Relaxed structures from a DFT study of interstitial B in a stack of amorphous SiO2 between Mo(110) electrodes with 1.8 more O per nm²

They can include metastable forms and reference structures, such as a clean host or a free molecule. Learned potentials proposed many of the starting structures, and made any amorphous part.

A periodic cell (BMo80O88Si42), relaxed in r2SCAN:
211
Lattice="10.3305 0 0 -0.961 10.8722 0 0.6395 -0.0669 28.3016" pbc="T T T"
Mo 0.224 2.483 0.014
Mo 2.756 4.332 0.043
Mo 5.092 6.475 0.027
Mo 7.357 8.589 0.043
Mo 8.14 0.507 0.128
Mo 2.93 1.756 0.1
Mo 7.979 3.136 0.052
Mo 5.301 3.812 0.059
Mo 7.717 5.907 0.112
Mo 2.438 7.238 0.059
Mo -0.133 7.802 0.067
Mo -0.47 10.721 0.057
Mo 2.082 9.901 0.152
Mo 4.362 0.032 2.171
Mo 9.352 1.422 2.22
Mo 6.711 2.132 2.24
Mo 4.12 2.768 2.24
Mo 1.432 3.465 2.222
Mo 9.123 4.138 2.234
Mo 6.49 4.827 2.222
Mo 3.853 5.502 2.189
Mo 1.192 6.17 2.246
Mo 8.883 6.843 2.206
Mo 6.211 7.556 2.185
Mo 3.608 8.206 2.226
Mo 0.956 8.911 2.233
Mo 8.66 9.565 2.179
Mo 5.995 10.286 2.195
Mo 1.655 0.764 2.276
Mo 2.647 4.475 4.447
Mo 7.685 5.845 4.44
Mo 5.036 6.523 4.444
Mo 2.404 7.203 4.439
Mo 7.444 8.557 4.433
Mo 4.794 9.246 4.435
Mo 8.165 0.408 4.456
Mo 5.524 1.09 4.452
Mo 2.881 1.751 4.461
Mo 0.221 2.462 4.488
Mo 7.932 3.13 4.455
Mo 5.284 3.804 4.469
Mo -0.006 5.18 4.479
Mo -0.248 7.895 4.454
Mo 2.161 9.922 4.463
Mo -0.496 10.618 4.464
Mo 6.247 7.564 6.611
Mo 4.34 0.068 6.669
Mo 1.662 0.759 6.731
Mo 9.357 1.443 6.733
Mo 6.704 2.098 6.712
Mo 4.045 2.797 6.722
Mo 1.421 3.467 6.697
Mo 9.094 4.156 6.713
Mo 6.452 4.805 6.704
Mo 3.801 5.498 6.66
Mo 1.168 6.164 6.686
Mo 8.846 6.894 6.692
Mo 3.605 8.212 6.659
Mo 0.982 8.933 6.65
Mo 8.653 9.594 6.736
Mo 6.03 10.248 6.654
Mo 5.565 1.046 8.782
Mo 2.923 1.713 8.82
Mo -0.037 5.133 8.809
Mo 7.686 5.959 8.802
Mo 5.032 6.45 8.82
Mo 2.379 7.249 8.824
Mo 4.824 9.226 8.788
Mo 8.173 0.482 8.868
Mo 0.181 2.617 8.905
Mo 7.869 3.092 8.919
Mo 5.249 3.894 8.921
Mo -0.284 7.936 8.887
Mo 2.172 9.994 8.858
Mo -0.432 10.452 8.908
Mo 2.693 4.494 9.013
Mo 7.3 8.582 9.024
O 1.831 2.854 10.046
O 9.342 6.301 10.332
O 9.691 0.517 10.441
B 3.941 7.839 10.391
O 6.454 3.339 10.598
Si 1.256 8.531 10.842
O 7.305 8.482 10.948
Si 4.426 5.831 11.161
O 2.932 5.035 11.332
O 4.092 7.404 11.7
O 1.853 9.764 11.763
Si 9.828 6.42 11.919
O 0.687 7.533 11.999
Si 9.797 0.516 12.075
Si 6.607 4.025 12.067
O 8.239 4.388 12.255
O 0.363 5.058 12.29
O 5.462 5.147 12.271
O 0.955 0.921 12.479
Si 7.744 8.525 12.488
Si 1.929 4.688 12.578
O 8.856 1.691 12.669
O 8.561 9.925 12.699
O 8.628 7.157 12.773
O 2.157 3.148 12.997
O 4.126 9.932 13.012
Si 2.523 10.063 13.208
O 6.745 2.987 13.347
Si 8.399 3.094 13.324
O 6.479 8.64 13.497
Si 1.841 1.676 13.579
O 3.129 0.705 13.726
O 2.422 5.575 13.82
Si 5.186 9.377 14.111
O 2.036 9.001 14.354
O 9.288 3.449 14.626
O 1.067 1.902 15.003
O 5.559 10.718 14.952
O 4.428 8.321 15.078
Si 2.432 5.313 15.411
O 5.379 2.335 15.471
Si 2.884 8.311 15.568
Si 0.177 3.099 15.68
O 3.811 4.537 15.762
O 1.136 4.413 15.866
Si 6.287 1.066 15.955
O 2.391 6.823 16.006
O 7.764 1.589 16.332
Si 4.942 3.592 16.401
O 6.304 4.402 16.841
O 2.752 9.25 16.879
O 9.9 2.623 17.131
O 5.589 0.6 17.345
O 5.252 6.744 17.33
Si 8.734 1.562 17.614
O 4.303 2.952 17.749
O 0.338 9.817 17.689
O 9.341 0.085 17.839
Si 6.416 5.669 17.845
Si 1.897 9.965 18.028
O 7.966 6.134 18.064
O 3.178 0.663 18.252
Si 4.572 1.459 18.289
Si 9.383 10.002 18.643
Si 4.481 6.629 18.791
O 8.74 8.533 18.848
O 2.918 6.175 18.897
O 7.88 1.818 19
O 0.201 6.561 19.092
Si 8.934 6.95 19.119
O 5.596 5.498 19.289
O 2.203 9.267 19.434
O 4.713 8.051 19.485
O 5.294 1.562 19.73
Si 1.607 6.246 19.892
Si 6.825 1.134 20.061
O 5.886 10.377 20.078
O 9.807 10.685 20.065
O 8.364 6.651 20.599
O 1.415 4.848 20.689
Si 5.206 9.027 20.66
O 1.978 7.332 21.042
Si 2.319 8.916 20.993
O 6.359 8.273 21.498
O 3.826 9.289 21.509
O 7.147 1.645 21.552
Si -0.205 10.498 21.652
Si 7.366 7.032 21.794
O 1.179 9.679 21.837
Si 1.266 4.317 22.204
O 6.501 5.754 22.211
O 8.805 9.755 22.236
O 10.27 3.377 22.33
O 0.986 0.987 22.492
O 2.517 3.339 22.627
Si 7.412 1.546 23.127
O 8.22 7.431 23.113
Si 10.35 2.036 23.259
O 4.883 4.178 23.264
O 1.226 5.55 23.264
O 8.964 1.215 23.41
Si 5.759 5.479 23.604
Si 8.365 8.965 23.576
O 7.233 2.996 23.782
O 6.453 0.487 23.888
Si 3.553 3.51 23.854
O 4.826 6.696 24.075
O 7.021 9.368 24.387
O 9.64 9.121 24.568
O 0.468 2.54 24.741
O 4.322 9.111 24.707
O 3.975 2.228 24.753
O 6.806 5.24 24.842
Si 1.746 5.634 24.819
O 2.934 4.544 24.93
Si 5.628 10.078 24.878
O 2.423 7.124 25.043
Si 4.007 7.578 25.147
Si 7.227 3.726 25.203
O 0.452 5.072 25.691
O 8.64 3.559 25.989
O 6.056 3.078 26.145
Si 10.359 3.452 26.058
Si 9.738 9.042 26.147
Si 4.489 2.376 26.323
O 5.683 10.463 26.46
O 4.568 7.436 26.704
O 9.246 7.619 26.81
O 0.882 9.315 26.79
O 8.788 10.129 26.944
O 2.431 5.594 27.232
Mo 5.47 9.127 28.142
Mo 6.135 0.891 28.234
Mo 0.732 5.123 28.286

A periodic cell (BMo80O88Si42), relaxed in r2SCAN:
211
Lattice="10.3305 0 0 -0.961 10.8722 0 0.6395 -0.0669 28.3016" pbc="T T T"
Mo 0.223 2.476 0.013
Mo 2.756 4.325 0.042
Mo 5.092 6.468 0.025
Mo 7.357 8.582 0.041
Mo 8.14 0.5 0.126
Mo 2.93 1.749 0.098
Mo 7.979 3.128 0.05
Mo 5.302 3.804 0.057
Mo 7.717 5.899 0.111
Mo 2.438 7.23 0.057
Mo -0.135 7.794 0.064
Mo 2.082 9.893 0.149
Mo -0.47 10.714 0.055
Mo 4.362 0.025 2.169
Mo 9.352 1.415 2.219
Mo 6.712 2.125 2.239
Mo 4.12 2.761 2.238
Mo 1.432 3.458 2.221
Mo 9.123 4.131 2.232
Mo 6.49 4.82 2.22
Mo 3.853 5.495 2.188
Mo 1.192 6.163 2.244
Mo 8.884 6.836 2.205
Mo 6.211 7.55 2.183
Mo 3.609 8.199 2.225
Mo 0.956 8.904 2.231
Mo 8.66 9.557 2.177
Mo 5.995 10.279 2.193
Mo 1.655 0.757 2.275
Mo 2.647 4.468 4.446
Mo 7.686 5.838 4.439
Mo 5.037 6.516 4.443
Mo 2.404 7.195 4.438
Mo 7.444 8.55 4.431
Mo 4.795 9.238 4.433
Mo 8.165 0.401 4.454
Mo 5.525 1.082 4.451
Mo 2.881 1.744 4.459
Mo 0.221 2.455 4.487
Mo 7.932 3.122 4.453
Mo 5.284 3.797 4.468
Mo -0.006 5.173 4.478
Mo -0.248 7.887 4.452
Mo 2.162 9.915 4.461
Mo -0.496 10.611 4.462
Mo 6.248 7.557 6.609
Mo 0.982 8.926 6.649
Mo 4.34 0.06 6.667
Mo 1.662 0.752 6.729
Mo 9.357 1.435 6.732
Mo 6.704 2.091 6.71
Mo 4.046 2.789 6.721
Mo 1.422 3.46 6.694
Mo 9.095 4.15 6.711
Mo 6.453 4.797 6.702
Mo 3.802 5.49 6.658
Mo 1.17 6.158 6.687
Mo 8.847 6.886 6.691
Mo 3.605 8.205 6.658
Mo 8.653 9.587 6.734
Mo 6.03 10.241 6.652
Mo 5.566 1.038 8.78
Mo 2.924 1.705 8.817
Mo -0.036 5.126 8.808
Mo 7.687 5.951 8.801
Mo 5.033 6.442 8.818
Mo 2.38 7.242 8.822
Mo 4.825 9.219 8.787
Mo 8.174 0.473 8.866
Mo 0.181 2.611 8.904
Mo 7.869 3.086 8.918
Mo 5.25 3.886 8.919
Mo -0.284 7.928 8.887
Mo 2.172 9.985 8.856
Mo -0.433 10.445 8.908
Mo 2.693 4.487 9.011
Mo 7.3 8.575 9.023
O 1.832 2.845 10.043
O 9.344 6.295 10.332
O 9.691 0.511 10.44
B 3.958 7.832 10.39
O 6.45 3.324 10.597
Si 1.25 8.536 10.839
O 7.309 8.475 10.947
Si 4.426 5.821 11.157
O 2.928 5.032 11.33
O 4.095 7.395 11.698
O 1.855 9.763 11.763
Si 9.831 6.418 11.917
O 0.69 7.531 11.995
Si 9.798 0.51 12.074
Si 6.605 4.012 12.065
O 8.236 4.374 12.251
O 0.363 5.055 12.293
O 5.46 5.133 12.267
O 0.956 0.917 12.477
Si 7.746 8.519 12.488
Si 1.929 4.684 12.579
O 8.855 1.681 12.671
O 8.564 9.918 12.698
O 8.63 7.152 12.773
O 2.158 3.144 12.996
O 4.128 9.929 13.016
Si 2.524 10.059 13.209
O 6.742 2.976 13.348
Si 8.396 3.084 13.324
O 6.48 8.635 13.495
Si 1.842 1.672 13.577
O 3.129 0.701 13.726
O 2.426 5.57 13.821
Si 5.188 9.371 14.113
O 2.037 8.995 14.352
O 9.287 3.442 14.624
O 1.068 1.898 15.001
O 5.561 10.708 14.96
O 4.429 8.312 15.077
Si 2.431 5.308 15.411
O 5.372 2.324 15.473
Si 2.885 8.306 15.566
Si 0.177 3.094 15.677
O 3.808 4.528 15.765
O 1.134 4.409 15.864
Si 6.285 1.06 15.958
O 2.39 6.818 16.007
O 7.76 1.591 16.331
Si 4.935 3.58 16.406
O 6.298 4.385 16.849
O 2.754 9.251 16.874
O 9.902 2.615 17.127
O 5.249 6.729 17.33
O 5.592 0.596 17.352
Si 8.735 1.555 17.61
O 4.29 2.938 17.75
O 0.338 9.831 17.673
O 9.333 0.075 17.828
Si 6.414 5.655 17.848
Si 1.896 9.953 18.028
O 7.965 6.119 18.064
O 3.192 0.641 18.288
Si 4.577 1.451 18.3
Si 9.382 9.996 18.63
Si 4.479 6.619 18.791
O 8.748 8.522 18.828
O 2.917 6.163 18.901
O 7.89 1.812 19.001
O 0.2 6.548 19.097
Si 8.934 6.941 19.115
O 5.595 5.49 19.294
O 2.174 9.218 19.421
O 4.711 8.045 19.477
O 5.308 1.571 19.735
Si 1.606 6.232 19.896
Si 6.835 1.129 20.061
O 5.883 10.37 20.071
O 9.797 10.675 20.057
O 8.357 6.657 20.594
O 1.412 4.832 20.689
Si 5.199 9.023 20.653
Si 2.308 8.898 20.987
O 1.98 7.311 21.053
O 6.346 8.268 21.5
O 3.814 9.29 21.492
O 7.168 1.629 21.553
Si -0.213 10.489 21.643
Si 7.359 7.031 21.791
O 1.168 9.665 21.826
Si 1.265 4.305 22.206
O 6.5 5.749 22.207
O 8.796 9.751 22.233
O 10.268 3.366 22.334
O 0.982 0.977 22.485
O 2.516 3.327 22.628
Si 7.417 1.534 23.13
O 8.215 7.427 23.109
Si 10.352 2.025 23.263
O 4.882 4.171 23.26
O 1.226 5.538 23.265
O 8.967 1.205 23.427
Si 5.759 5.47 23.6
Si 8.362 8.96 23.574
O 7.23 2.986 23.78
O 6.452 0.477 23.885
Si 3.554 3.501 23.853
O 4.827 6.687 24.075
O 7.02 9.36 24.39
O 9.639 9.117 24.564
O 0.478 2.529 24.742
O 4.32 9.102 24.705
O 3.978 2.22 24.751
O 6.808 5.23 24.837
Si 1.747 5.625 24.819
O 2.936 4.535 24.929
Si 5.626 10.069 24.877
O 2.423 7.115 25.041
Si 4.007 7.569 25.145
Si 7.228 3.717 25.2
O 0.453 5.062 25.692
O 8.642 3.546 25.983
O 6.057 3.072 26.144
Si 10.361 3.442 26.058
Si 9.739 9.037 26.143
Si 4.49 2.369 26.322
O 5.68 10.456 26.459
O 4.568 7.428 26.702
O 9.247 7.613 26.805
O 0.882 9.31 26.787
O 8.788 10.123 26.942
O 2.431 5.587 27.23
Mo 5.468 9.12 28.141
Mo 6.135 0.883 28.232
Mo 0.732 5.115 28.284
